Relaxed structures from a DFT study of these cases:
- HfCl4 adsorbed on a full inhibitor layer of butanal (bound by butanal → C4H7O* + H*; 3.8 per nm²) on bare C54-TiSi2(001)
- HfCl4 adsorbed on a full inhibitor layer of butanal (bound by butanal → C4H7O* + H*; 3.8 per nm²), less one molecule per cell, on bare C54-TiSi2(001)
- the reaction HfCl4 → HfCl3* + Cl* at a full inhibitor layer of butanal (bound by butanal → C4H7O* + H*; 3.8 per nm²), less one molecule per cell, on bare C54-TiSi2(001)

They can include metastable forms and reference structures, such as a clean host or a free molecule. Learned potentials proposed many of the starting structures, and made any amorphous part.

A slab (C24Cl4H48HfO6Si64Ti32), relaxed in r2SCAN+rVV10 with the first 48 atoms held:
179
Lattice="12.5473 0 0 -1.763 12.492 0 0 0 27.5" pbc="T T F"
Si 4.962 0.254 6
Ti 2.242 0.781 6
Si 12.07 1.307 6
Si 9.447 1.816 6
Ti 6.727 2.342 6
Si 4.008 2.869 6
Si 1.384 3.377 6
Ti 11.212 3.904 6
Si 8.493 4.43 6
Si 5.869 4.939 6
Ti 3.15 5.465 6
Si 0.43 5.992 6
Si 10.354 6.5 6
Ti 7.634 7.027 6
Si 4.915 7.553 6
Si 2.292 8.062 6
Ti -0.428 8.588 6
Si 9.4 9.115 6
Si 6.776 9.623 6
Ti 4.057 10.15 6
Si 1.338 10.676 6
Si -1.286 11.184 6
Ti 8.542 11.711 6
Si 5.822 12.238 6
Ti 0 0 8.127
Si 9.828 0.527 8.127
Si 7.204 1.035 8.127
Ti 4.485 1.562 8.127
Si 1.765 2.088 8.127
Si 11.689 2.596 8.127
Ti 8.97 3.123 8.127
Si 6.25 3.65 8.127
Si 3.627 4.158 8.127
Ti 0.907 4.684 8.127
Si 10.735 5.211 8.127
Si 8.112 5.719 8.127
Ti 5.392 6.246 8.127
Si 2.673 6.773 8.127
Si 0.049 7.281 8.127
Ti 9.877 7.808 8.127
Si 7.158 8.334 8.127
Si 4.534 8.842 8.127
Ti 1.815 9.369 8.127
Si -0.905 9.896 8.127
Si 9.019 10.404 8.127
Ti 6.299 10.931 8.127
Si 3.58 11.457 8.127
Si 0.956 11.965 8.127
Si -0.037 3.684 10.234
Si 9.845 4.152 10.238
Ti 7.167 4.692 10.22
Si 4.42 5.261 10.225
Si 6.33 7.264 10.234
Si 9.872 11.455 10.241
Ti 6.248 0.029 10.339
Si 3.595 0.537 10.264
Si 0.896 1.032 10.268
Ti 10.789 1.552 10.258
Si 8.088 2.118 10.286
Si 5.376 2.612 10.29
Ti 2.66 3.151 10.288
Si 1.82 5.815 10.27
Si 8.938 6.766 10.294
Ti 3.61 7.797 10.27
Si 0.921 8.332 10.321
Si 10.791 8.776 10.312
Ti 8.07 9.323 10.334
Si 5.386 9.926 10.275
Si 2.724 10.36 10.301
Ti 0.005 10.952 10.287
Si 7.169 11.978 10.335
Ti 11.646 6.263 10.364
Si 11.125 0.079 12.295
Si 3.083 1.707 12.343
Si 10.629 3.083 12.264
Si 2.12 4.596 12.26
Si 6.799 5.986 12.299
Si 3.384 9.13 12.333
Si 0.236 9.543 12.344
Si 5.84 1.478 12.447
Ti 0.581 2.47 12.372
Si 7.428 3.348 12.36
Ti 4.935 4.059 12.371
Ti 5.906 8.593 12.381
Ti 10.258 10.211 12.411
Si 7.68 10.764 12.413
Si 4.755 11.103 12.444
Ti 2.241 11.675 12.414
Si -0.303 12.44 12.369
Ti 8.565 0.919 12.546
Si -0.382 4.946 12.533
Ti 9.329 5.384 12.473
Si 4.178 6.548 12.458
Si 11.332 7.648 12.542
Si 8.445 8.012 12.508
Ti 1.497 7.168 12.659
O 9.707 2.336 13.508
H 6.168 5.086 13.467
H 5.066 7.456 13.51
O 1.233 10.236 13.541
H 7.348 8.381 13.63
H 3.674 11.526 13.605
C 4.375 1.979 13.744
C 8.762 3.451 13.701
H 3.115 6.798 13.656
C 6.229 11.146 13.713
C -1.689 12.11 13.654
C 9.885 7.37 13.821
C 2.095 9.031 13.762
H -0.509 5.247 13.983
O 10.924 10.754 14.07
O 6.452 12.487 14.136
O 4.451 3.361 14.187
O 9.754 6.007 14.157
H 12.057 1.494 14.582
Cl 1.393 3.042 14.635
H 4.027 0.061 14.69
H 5.735 9.23 14.659
C 12.33 0.477 14.884
Hf 3.269 4.929 14.899
C 5.926 10.286 14.938
C 4.237 1.106 14.988
H 9.816 9.209 14.975
C 9.697 8.137 15.131
C 8.627 3.587 15.196
C 2.569 9.157 15.186
H 3.268 10.002 15.242
H 8.533 12.377 15.206
Cl 1.279 6.318 15.287
H 4.974 10.642 15.345
H 6.335 0.789 15.353
H 6.552 4.077 15.431
H 7.611 5.474 15.377
H 0.713 0.559 15.458
H 3.351 1.442 15.537
H 8.665 7.964 15.462
H 3.142 8.276 15.473
H 8.51 2.564 15.587
H 9.598 3.943 15.57
H 7.94 10.074 15.659
C 7.522 4.455 15.762
Cl 4.891 6.439 15.805
H -0.886 7.634 15.818
C 9.458 12.456 15.782
C 5.452 1.128 15.906
H 0.57 8.857 15.954
C 6.956 10.334 16.053
H 1.155 10.489 16.127
H 9.708 11.452 16.131
H 5.634 2.164 16.204
C 10.648 7.66 16.222
C 1.456 9.439 16.203
H 7.022 11.368 16.399
H 10.405 6.63 16.491
H 10.745 1.902 16.632
H 6.611 8.368 16.916
H 3.28 11.72 16.87
C 11.012 0.897 16.967
C 5.238 0.268 17.143
Cl 3.227 3.915 17.067
C 6.584 9.42 17.211
H 10.899 9.581 17.194
C 7.566 4.474 17.284
C 10.592 8.562 17.445
H 10.213 0.538 17.619
H 11.921 0.981 17.569
H 8.509 4.895 17.642
C 1.913 9.119 17.619
H 5.572 9.63 17.569
H 4.386 0.625 17.726
H 7.479 3.463 17.692
H 6.748 5.069 17.69
H 2.125 8.053 17.725
H 6.117 0.284 17.791
H 9.579 8.608 17.853
H 2.827 9.663 17.874
H 7.268 9.554 18.051
H 11.253 8.198 18.233
H 1.152 9.391 18.353

A slab (C24Cl4H48HfO6Si64Ti32), relaxed in r2SCAN+rVV10 with the first 48 atoms held:
179
Lattice="12.5473 0 0 -1.763 12.492 0 0 0 27.5" pbc="T T F"
Si 4.962 0.254 6
Ti 2.242 0.781 6
Si 12.07 1.307 6
Si 9.447 1.816 6
Ti 6.727 2.342 6
Si 4.008 2.869 6
Si 1.384 3.377 6
Ti 11.212 3.904 6
Si 8.493 4.43 6
Si 5.869 4.939 6
Ti 3.15 5.465 6
Si 0.43 5.992 6
Si 10.354 6.5 6
Ti 7.634 7.027 6
Si 4.915 7.553 6
Si 2.292 8.062 6
Ti -0.428 8.588 6
Si 9.4 9.115 6
Si 6.776 9.623 6
Ti 4.057 10.15 6
Si 1.338 10.676 6
Si -1.286 11.184 6
Ti 8.542 11.711 6
Si 5.822 12.238 6
Ti 0 0 8.127
Si 9.828 0.527 8.127
Si 7.204 1.035 8.127
Ti 4.485 1.562 8.127
Si 1.765 2.088 8.127
Si 11.689 2.596 8.127
Ti 8.97 3.123 8.127
Si 6.25 3.65 8.127
Si 3.627 4.158 8.127
Ti 0.907 4.684 8.127
Si 10.735 5.211 8.127
Si 8.112 5.719 8.127
Ti 5.392 6.246 8.127
Si 2.673 6.773 8.127
Si 0.049 7.281 8.127
Ti 9.877 7.808 8.127
Si 7.158 8.334 8.127
Si 4.534 8.842 8.127
Ti 1.815 9.369 8.127
Si -0.905 9.896 8.127
Si 9.019 10.404 8.127
Ti 6.299 10.931 8.127
Si 3.58 11.457 8.127
Si 0.956 11.965 8.127
Si 0.001 3.676 10.234
Ti 7.164 4.682 10.224
Si 4.435 5.247 10.237
Si 6.316 7.247 10.249
Ti 3.604 7.785 10.249
Si 9.868 11.462 10.221
Si 3.595 0.517 10.27
Si 0.904 1.034 10.296
Ti 10.793 1.568 10.276
Si 8.084 2.128 10.291
Si 5.381 2.604 10.302
Ti 2.688 3.134 10.279
Si 9.852 4.167 10.253
Si 1.841 5.759 10.283
Ti 11.649 6.273 10.318
Si 8.936 6.751 10.282
Si 0.9 8.356 10.282
Si 10.777 8.803 10.272
Ti 8.063 9.314 10.342
Si 5.387 9.911 10.285
Si 2.717 10.359 10.303
Ti -0.003 10.967 10.303
Si 7.168 11.98 10.343
Ti 6.25 0.014 10.35
Si 11.147 0.068 12.277
Si 3.09 1.676 12.323
Si 10.684 3.149 12.294
Si 2.244 4.542 12.314
Si 6.79 5.962 12.309
Si 3.358 9.104 12.314
Si 0.249 9.571 12.346
Si 5.899 1.47 12.428
Ti 0.623 2.52 12.415
Si 7.452 3.372 12.387
Ti 4.916 4.027 12.415
Si -0.215 5.021 12.417
Si 11.32 7.717 12.444
Ti 5.886 8.562 12.397
Ti 10.252 10.206 12.367
Si 7.679 10.761 12.404
Ti 2.226 11.655 12.446
Si -0.321 12.444 12.449
Ti 8.616 0.948 12.543
Ti 9.377 5.416 12.481
Si 4.037 6.53 12.455
Ti 1.419 7.166 12.503
Si 8.418 7.933 12.488
Si 4.754 11.076 12.456
O 9.754 2.354 13.502
H 6.05 5.166 13.48
H 4.984 7.374 13.508
H 0.117 6.011 13.625
H 2.925 6.849 13.572
H 7.363 8.349 13.635
O 1.238 10.175 13.597
H 3.666 11.427 13.609
C 4.42 1.818 13.715
C 8.827 3.486 13.697
C 2.056 8.911 13.741
C 6.241 11.128 13.719
C 10.848 12.017 13.72
C 9.945 7.353 13.753
O 10.942 10.643 14.041
O 10.027 5.988 14.124
O 6.471 12.477 14.1
O 4.479 3.19 14.243
H 2.276 12.349 14.611
H 5.862 9.229 14.734
H 11.818 1.26 14.805
Cl 1.292 2.686 14.793
H 9.383 9.154 14.832
C 4.266 0.896 14.921
C 12.001 0.195 14.955
C 9.67 8.124 15.042
C 5.998 10.302 14.976
C 2.644 8.954 15.134
H 9.247 12.234 15.105
C 8.732 3.64 15.194
H 3.316 9.822 15.197
H 6.352 0.517 15.278
H 7.68 5.515 15.274
H 3.27 8.072 15.283
Hf 3.201 4.379 15.356
H 5.039 10.618 15.401
H 3.377 1.201 15.481
H 9.715 3.989 15.54
H 6.67 4.105 15.513
H 8.807 7.636 15.516
H -0.913 8.746 15.523
H 8.609 2.627 15.606
H 8.049 10.249 15.633
C 5.481 0.872 15.838
C 7.647 4.533 15.754
Cl 1.351 5.781 15.874
Cl 4.775 6.06 15.896
C 10.864 8.122 15.979
H 1.306 0.321 16.056
H 5.703 1.899 16.144
H 11.265 7.109 16.059
C 7.06 10.441 16.057
H 0.88 8.317 16.18
H 1.155 10.049 16.25
C -1.476 12.452 16.215
C 1.652 9.073 16.29
H -1.401 11.376 16.388
H 7.068 11.482 16.393
H 3.215 11.477 16.77
H 6.819 8.459 16.907
C 5.242 0.004 17.063
C 6.789 9.505 17.226
H 12.162 1.736 17.263
C 7.788 4.694 17.26
H 10.065 9.656 17.293
C 12.212 0.655 17.417
Cl 3.391 3.232 17.385
C 10.509 8.659 17.358
H 8.742 5.166 17.51
H 11.194 0.295 17.592
C 2.355 8.874 17.627
H 4.422 0.394 17.669
H 6.984 5.306 17.67
H 2.747 7.858 17.701
H 5.799 9.688 17.65
H 4.368 12.444 17.693
H 7.757 3.723 17.763
H 3.194 9.562 17.752
H 9.788 8.009 17.859
H -1.153 8.73 17.993
H 7.524 9.634 18.021
H 0.245 0.474 18.323
H 1.67 9.034 18.462

A slab (C24Cl4H48HfO6Si64Ti32), relaxed in r2SCAN+rVV10 with the first 48 atoms held:
179
Lattice="12.5473 0 0 -1.763 12.492 0 0 0 27.5" pbc="T T F"
Si 4.962 0.254 6
Ti 2.242 0.781 6
Si 12.07 1.307 6
Si 9.447 1.816 6
Ti 6.727 2.342 6
Si 4.008 2.869 6
Si 1.384 3.377 6
Ti 11.212 3.904 6
Si 8.493 4.43 6
Si 5.869 4.939 6
Ti 3.15 5.465 6
Si 0.43 5.992 6
Si 10.354 6.5 6
Ti 7.634 7.027 6
Si 4.915 7.553 6
Si 2.292 8.062 6
Ti -0.428 8.588 6
Si 9.4 9.115 6
Si 6.776 9.623 6
Ti 4.057 10.15 6
Si 1.338 10.676 6
Si -1.286 11.184 6
Ti 8.542 11.711 6
Si 5.822 12.238 6
Ti 0 0 8.127
Si 9.828 0.527 8.127
Si 7.204 1.035 8.127
Ti 4.485 1.562 8.127
Si 1.765 2.088 8.127
Si 11.689 2.596 8.127
Ti 8.97 3.123 8.127
Si 6.25 3.65 8.127
Si 3.627 4.158 8.127
Ti 0.907 4.684 8.127
Si 10.735 5.211 8.127
Si 8.112 5.719 8.127
Ti 5.392 6.246 8.127
Si 2.673 6.773 8.127
Si 0.049 7.281 8.127
Ti 9.877 7.808 8.127
Si 7.158 8.334 8.127
Si 4.534 8.842 8.127
Ti 1.815 9.369 8.127
Si -0.905 9.896 8.127
Si 9.019 10.404 8.127
Ti 6.299 10.931 8.127
Si 3.58 11.457 8.127
Si 0.956 11.965 8.127
Si -0.006 3.681 10.24
Ti 7.157 4.69 10.211
Si 4.434 5.242 10.236
Si 6.32 7.251 10.241
Si 9.868 11.466 10.226
Si 3.599 0.511 10.269
Si 0.897 1.037 10.298
Ti 10.787 1.574 10.288
Si 8.087 2.127 10.28
Si 5.376 2.601 10.3
Ti 2.686 3.129 10.276
Si 9.86 4.162 10.265
Si 1.832 5.768 10.261
Ti 11.65 6.273 10.327
Si 8.937 6.751 10.28
Ti 3.611 7.781 10.256
Si 0.902 8.356 10.282
Si 10.774 8.806 10.276
Ti 8.066 9.316 10.343
Si 5.386 9.909 10.286
Si 2.723 10.354 10.304
Ti -0.002 10.968 10.304
Si 7.17 11.974 10.34
Ti 6.254 0.01 10.352
Si 11.139 0.077 12.283
Si 3.093 1.67 12.323
Si 10.653 3.123 12.347
Si 7.44 3.369 12.327
Si 2.245 4.561 12.266
Si 6.774 5.962 12.305
Si 3.364 9.101 12.315
Si 0.259 9.576 12.345
Si 5.898 1.46 12.424
Ti 0.622 2.526 12.409
Ti 4.915 4.027 12.415
Si -0.214 5.016 12.435
Si 11.329 7.728 12.442
Ti 5.883 8.549 12.395
Ti 10.258 10.215 12.377
Si 7.681 10.761 12.409
Ti 2.229 11.653 12.445
Si -0.317 12.445 12.447
Ti 8.603 0.937 12.527
Ti 9.374 5.415 12.484
Si 4.046 6.518 12.476
Ti 1.428 7.161 12.502
Si 8.411 7.943 12.491
Si 4.765 11.072 12.462
H 6.119 5.103 13.494
H 4.966 7.394 13.544
O 9.682 2.368 13.558
H 2.922 6.84 13.575
H 7.353 8.351 13.64
O 1.25 10.163 13.605
H 3.671 11.422 13.608
C 4.427 1.793 13.714
C 8.783 3.538 13.655
H 0.135 5.996 13.653
C 9.937 7.388 13.741
C 2.069 8.898 13.746
C 6.252 11.144 13.73
C 10.837 12.054 13.712
O 8.24 0.001 14.108
O 10.025 6.022 14.11
O 10.909 10.683 14.059
O 4.499 3.166 14.253
H 2.27 12.322 14.607
H 11.88 1.343 14.767
Cl 1.382 2.765 14.796
H 9.397 9.179 14.849
H 5.904 9.251 14.766
C 12.025 0.274 14.94
C 4.265 0.868 14.916
C 9.684 8.146 15.042
C 6.023 10.326 14.996
C 8.452 3.79 15.104
C 2.674 8.941 15.134
H 9.255 12.357 15.111
H 7.982 4.774 15.189
H 3.346 9.809 15.19
H 6.349 0.491 15.283
H 3.303 8.058 15.276
H 7.696 3.062 15.44
H 5.063 10.636 15.425
H 3.37 1.169 15.471
H 8.827 7.653 15.522
H -0.883 8.747 15.494
H 10.504 4.249 15.594
Hf 3.367 4.252 15.562
H 8.079 10.304 15.641
C 5.473 0.834 15.842
Cl 1.627 5.813 15.915
H 1.346 0.353 16.017
C 9.665 3.704 16.035
Cl 5.111 5.789 15.99
H 11.287 7.11 16.027
C 10.894 8.129 15.96
H 9.974 2.658 16.121
C 7.092 10.5 16.067
C 0.314 0.038 16.198
H 5.695 1.855 16.166
H 0.917 8.304 16.198
C 1.693 9.059 16.299
H 1.193 10.034 16.259
H -1.414 11.456 16.395
H 7.095 11.55 16.375
H 3.216 11.423 16.741
H 6.857 8.54 16.972
C 3.467 12.439 17.051
H -0.26 1.863 17.22
H 9.099 5.335 17.338
C 10.568 8.662 17.347
C 6.835 9.594 17.262
H 10.136 9.665 17.292
C 12.285 0.784 17.391
C 9.347 4.272 17.41
H 11.252 0.479 17.581
Cl 3.414 3.092 17.572
C 2.406 8.869 17.632
H 4.401 0.319 17.657
H 2.811 7.857 17.704
H 5.851 9.792 17.697
H 4.352 12.385 17.689
H 3.239 9.565 17.751
H 8.49 3.764 17.861
H 9.846 8.019 17.855
H -1.083 8.718 17.969
H 7.582 9.742 18.044
H 10.195 4.17 18.088
H 0.316 0.589 18.296
H 1.726 9.021 18.472

A slab (C24H48O6Si64Ti32), relaxed in r2SCAN+rVV10 with the first 48 atoms held:
174
Lattice="12.5473 0 0 -1.763 12.492 0 0 0 25" pbc="T T F"
Si 4.962 0.254 6
Ti 2.242 0.781 6
Si 12.07 1.307 6
Si 9.447 1.816 6
Ti 6.727 2.342 6
Si 4.008 2.869 6
Si 1.384 3.377 6
Ti 11.212 3.904 6
Si 8.493 4.43 6
Si 5.869 4.939 6
Ti 3.15 5.465 6
Si 0.43 5.992 6
Si 10.354 6.5 6
Ti 7.634 7.027 6
Si 4.915 7.553 6
Si 2.292 8.062 6
Ti -0.428 8.588 6
Si 9.4 9.115 6
Si 6.776 9.623 6
Ti 4.057 10.15 6
Si 1.338 10.676 6
Si -1.286 11.184 6
Ti 8.542 11.711 6
Si 5.822 12.238 6
Ti 0 0 8.127
Si 9.828 0.527 8.127
Si 7.204 1.035 8.127
Ti 4.485 1.562 8.127
Si 1.765 2.088 8.127
Si 11.689 2.596 8.127
Ti 8.97 3.123 8.127
Si 6.25 3.65 8.127
Si 3.627 4.158 8.127
Ti 0.907 4.684 8.127
Si 10.735 5.211 8.127
Si 8.112 5.719 8.127
Ti 5.392 6.246 8.127
Si 2.673 6.773 8.127
Si 0.049 7.281 8.127
Ti 9.877 7.808 8.127
Si 7.158 8.334 8.127
Si 4.534 8.842 8.127
Ti 1.815 9.369 8.127
Si -0.905 9.896 8.127
Si 9.019 10.404 8.127
Ti 6.299 10.931 8.127
Si 3.58 11.457 8.127
Si 0.956 11.965 8.127
Ti 2.698 3.138 10.234
Si -0.02 3.682 10.227
Ti 7.162 4.692 10.206
Si 4.443 5.223 10.222
Ti 6.242 0 10.33
Si 3.583 0.577 10.325
Si 0.906 1.038 10.271
Ti 10.78 1.589 10.267
Si 8.081 2.129 10.273
Si 5.385 2.607 10.297
Si 9.856 4.172 10.263
Si 1.877 5.7 10.323
Ti 11.656 6.265 10.345
Si 8.94 6.755 10.282
Si 6.302 7.248 10.253
Ti 3.598 7.765 10.265
Si 0.905 8.347 10.282
Si 10.763 8.82 10.286
Si 5.384 9.915 10.296
Si 2.713 10.365 10.307
Ti 0.006 10.961 10.291
Si 9.876 11.475 10.259
Si 7.166 11.975 10.33
Ti 8.063 9.335 10.356
Si 11.127 0.174 12.281
Ti 0.508 2.433 12.325
Si 10.589 3.115 12.344
Si 7.434 3.349 12.3
Si 6.794 5.969 12.3
Si 3.342 9.107 12.319
Si 0.271 9.58 12.348
Si 5.884 1.395 12.386
Si 2.998 1.861 12.425
Si 2.22 4.347 12.391
Si 11.308 7.751 12.44
Ti 5.858 8.543 12.401
Ti 10.273 10.224 12.437
Si 7.688 10.801 12.42
Si -0.271 12.453 12.383
Ti 8.558 0.911 12.517
Ti 4.892 3.987 12.516
Si -0.198 4.962 12.454
Ti 9.375 5.417 12.497
Si 3.942 6.462 12.458
Ti 1.388 7.143 12.481
Si 8.383 7.947 12.488
Si 4.742 11.087 12.458
Ti 2.226 11.671 12.461
H 6.041 5.248 13.494
H 4.904 7.313 13.5
O 9.624 2.367 13.569
H 2.818 6.755 13.596
H 7.319 8.349 13.646
O 1.235 10.156 13.643
H 3.659 11.479 13.633
C 10.793 12.343 13.631
C 4.503 1.899 13.712
C 8.752 3.564 13.654
H 0.204 5.984 13.672
C 9.9 7.438 13.729
C 2.056 8.889 13.737
C 6.227 11.176 13.721
O 8.187 0.032 14.132
O 9.961 6.079 14.137
O 10.621 11.015 14.116
O 4.848 3.19 14.206
H 0.319 1.855 14.477
H 3.81 0.027 14.622
H 5.896 9.264 14.725
C -0.065 0.852 14.788
H 9.44 9.293 14.767
C 4.172 1.031 14.922
C 9.705 8.259 15
C 5.983 10.339 14.974
H 11.439 1.028 15.08
C 8.399 3.815 15.098
H 3.485 8.129 15.118
C 2.654 8.842 15.125
H 7.916 4.794 15.17
H 3.098 9.827 15.335
H 6.188 0.448 15.396
H 3.315 1.497 15.425
H 7.65 3.076 15.423
H -0.815 8.771 15.372
H 5.006 10.619 15.385
H 8.842 7.824 15.522
H 10.441 4.297 15.599
H 8.032 10.362 15.638
H 1.728 0.081 15.69
C 5.32 0.873 15.909
C 10.928 8.25 15.898
C 0.742 0.427 16.01
C 9.602 3.755 16.044
H 1.203 7.553 16.049
H 11.257 7.218 16.051
C 7.036 10.516 16.06
H 5.616 1.87 16.245
H 9.913 2.712 16.155
C 1.717 8.493 16.275
H 0.946 9.264 16.356
H 7.006 11.556 16.394
H -1.515 12.05 16.449
H 1.372 2.418 16.606
H 2.81 11.517 16.77
H 6.853 8.528 16.914
C 0.857 1.55 17.03
C 4.919 0.01 17.097
H 10.289 9.946 17.082
C 10.654 8.927 17.233
C 6.793 9.574 17.23
H 9.028 5.414 17.307
H -0.13 1.884 17.359
C 9.27 4.352 17.404
H 3.235 7.596 17.539
C 2.474 8.379 17.592
H 4.104 0.47 17.663
H 5.798 9.729 17.657
H 9.893 8.382 17.799
H -0.993 8.979 17.848
H 2.982 9.315 17.838
H 3.994 12.351 17.781
H 1.413 1.23 17.913
H 8.407 3.855 17.855
H 7.526 9.724 18.024
H 10.108 4.262 18.097
H 1.804 8.138 18.42

A slab (C24H48O6Si64Ti32), relaxed in r2SCAN+rVV10 with the first 48 atoms held:
174
Lattice="12.5473 0 0 -1.763 12.492 0 0 0 25" pbc="T T F"
Si 4.962 0.254 6
Ti 2.242 0.781 6
Si 12.07 1.307 6
Si 9.447 1.816 6
Ti 6.727 2.342 6
Si 4.008 2.869 6
Si 1.384 3.377 6
Ti 11.212 3.904 6
Si 8.493 4.43 6
Si 5.869 4.939 6
Ti 3.15 5.465 6
Si 0.43 5.992 6
Si 10.354 6.5 6
Ti 7.634 7.027 6
Si 4.915 7.553 6
Si 2.292 8.062 6
Ti -0.428 8.588 6
Si 9.4 9.115 6
Si 6.776 9.623 6
Ti 4.057 10.15 6
Si 1.338 10.676 6
Si -1.286 11.184 6
Ti 8.542 11.711 6
Si 5.822 12.238 6
Ti 0 0 8.127
Si 9.828 0.527 8.127
Si 7.204 1.035 8.127
Ti 4.485 1.562 8.127
Si 1.765 2.088 8.127
Si 11.689 2.596 8.127
Ti 8.97 3.123 8.127
Si 6.25 3.65 8.127
Si 3.627 4.158 8.127
Ti 0.907 4.684 8.127
Si 10.735 5.211 8.127
Si 8.112 5.719 8.127
Ti 5.392 6.246 8.127
Si 2.673 6.773 8.127
Si 0.049 7.281 8.127
Ti 9.877 7.808 8.127
Si 7.158 8.334 8.127
Si 4.534 8.842 8.127
Ti 1.815 9.369 8.127
Si -0.905 9.896 8.127
Si 9.019 10.404 8.127
Ti 6.299 10.931 8.127
Si 3.58 11.457 8.127
Si 0.956 11.965 8.127
Ti 2.703 3.138 10.229
Si -0.011 3.685 10.228
Si 9.851 4.183 10.25
Ti 7.165 4.681 10.208
Si 4.453 5.228 10.222
Ti 6.245 -0.001 10.333
Si 3.586 0.556 10.304
Si 0.904 1.043 10.281
Ti 10.79 1.58 10.285
Si 8.081 2.13 10.29
Si 5.391 2.6 10.296
Si 1.871 5.709 10.307
Ti 11.657 6.262 10.335
Si 8.939 6.754 10.28
Si 6.303 7.245 10.254
Ti 3.602 7.765 10.263
Si 0.91 8.346 10.282
Si 10.778 8.806 10.272
Si 5.392 9.915 10.3
Si 2.716 10.359 10.307
Ti 0.003 10.959 10.293
Si 9.868 11.492 10.275
Si 7.172 11.982 10.335
Ti 8.072 9.334 10.361
Ti 0.513 2.462 12.349
Si 10.568 3.127 12.296
Si 7.411 3.353 12.348
Si 6.795 5.968 12.284
Si 3.351 9.102 12.316
Si 0.27 9.571 12.344
Si 11.166 0.169 12.364
Si 5.878 1.391 12.396
Si 3.014 1.809 12.363
Si 2.218 4.39 12.354
Si -0.216 4.976 12.444
Si 11.319 7.731 12.434
Ti 5.869 8.542 12.406
Ti 10.266 10.179 12.403
Si 7.691 10.81 12.419
Si -0.285 12.441 12.397
Ti 8.571 0.917 12.534
Ti 4.876 3.985 12.494
Ti 9.372 5.425 12.493
Si 3.938 6.462 12.459
Ti 1.398 7.139 12.477
Si 8.411 7.935 12.491
Si 4.741 11.084 12.457
Ti 2.226 11.67 12.456
H 5.964 5.255 13.431
H 4.914 7.304 13.497
O 9.63 2.4 13.552
H 2.82 6.761 13.605
H 7.349 8.336 13.647
O 1.24 10.152 13.632
H 3.656 11.473 13.632
C 4.45 1.874 13.701
C 8.73 3.583 13.689
H 0.203 5.988 13.665
C 9.944 7.376 13.743
C 2.064 8.884 13.731
C 6.224 11.167 13.717
C -1.695 12.234 13.719
O 8.181 0.023 14.137
O 10.023 6.018 14.138
O 10.702 10.87 14.088
O 4.76 3.176 14.184
H 11.942 2.422 14.285
H 1.202 2.283 14.428
H 2.025 12.477 14.615
H 5.875 9.247 14.701
H 9.449 9.22 14.782
C 4.117 1.002 14.911
C 0.227 2.035 14.901
C 0.08 0.533 15.029
C 9.73 8.192 15.014
C 5.983 10.318 14.962
H 7.626 5.723 15.131
H 3.514 8.152 15.105
C 2.665 8.843 15.118
C 8.545 3.773 15.176
H -0.774 8.668 15.341
H 3.085 9.838 15.332
H 6.137 0.464 15.404
H 3.238 1.441 15.405
H 6.501 4.399 15.42
H 5.013 10.606 15.387
H 8.879 7.742 15.543
H 0.897 0.126 15.64
H 11.695 0.305 15.563
H 8.309 2.783 15.597
H 9.524 4.058 15.586
H 8.038 10.3 15.6
C 7.501 4.772 15.659
C 5.261 0.883 15.909
C 10.958 8.208 15.906
H 1.248 7.513 16.037
C 7.05 10.461 16.038
H 0.269 3.864 16.059
H 11.261 7.18 16.126
H 5.54 1.892 16.225
C 0.167 2.79 16.221
C 1.742 8.463 16.269
H 0.954 9.214 16.36
H 7.038 11.495 16.391
H 11.759 2.609 16.719
H 2.801 11.525 16.803
H 0.967 2.465 16.889
H 6.856 8.46 16.854
H 10.437 10.021 16.964
C 4.878 0.035 17.113
C 7.624 5.013 17.157
C 10.712 8.987 17.189
C 6.81 9.5 17.193
H 8.595 5.452 17.402
H 6.848 5.692 17.516
H 3.285 7.587 17.517
C 2.507 8.354 17.581
H 5.822 9.657 17.634
H 4.046 0.48 17.665
H 7.531 4.078 17.716
H 9.9 8.54 17.768
H -0.946 9.005 17.823
H 2.997 9.298 17.832
H 3.952 12.415 17.804
H 7.553 9.626 17.981
H 1.847 8.092 18.41
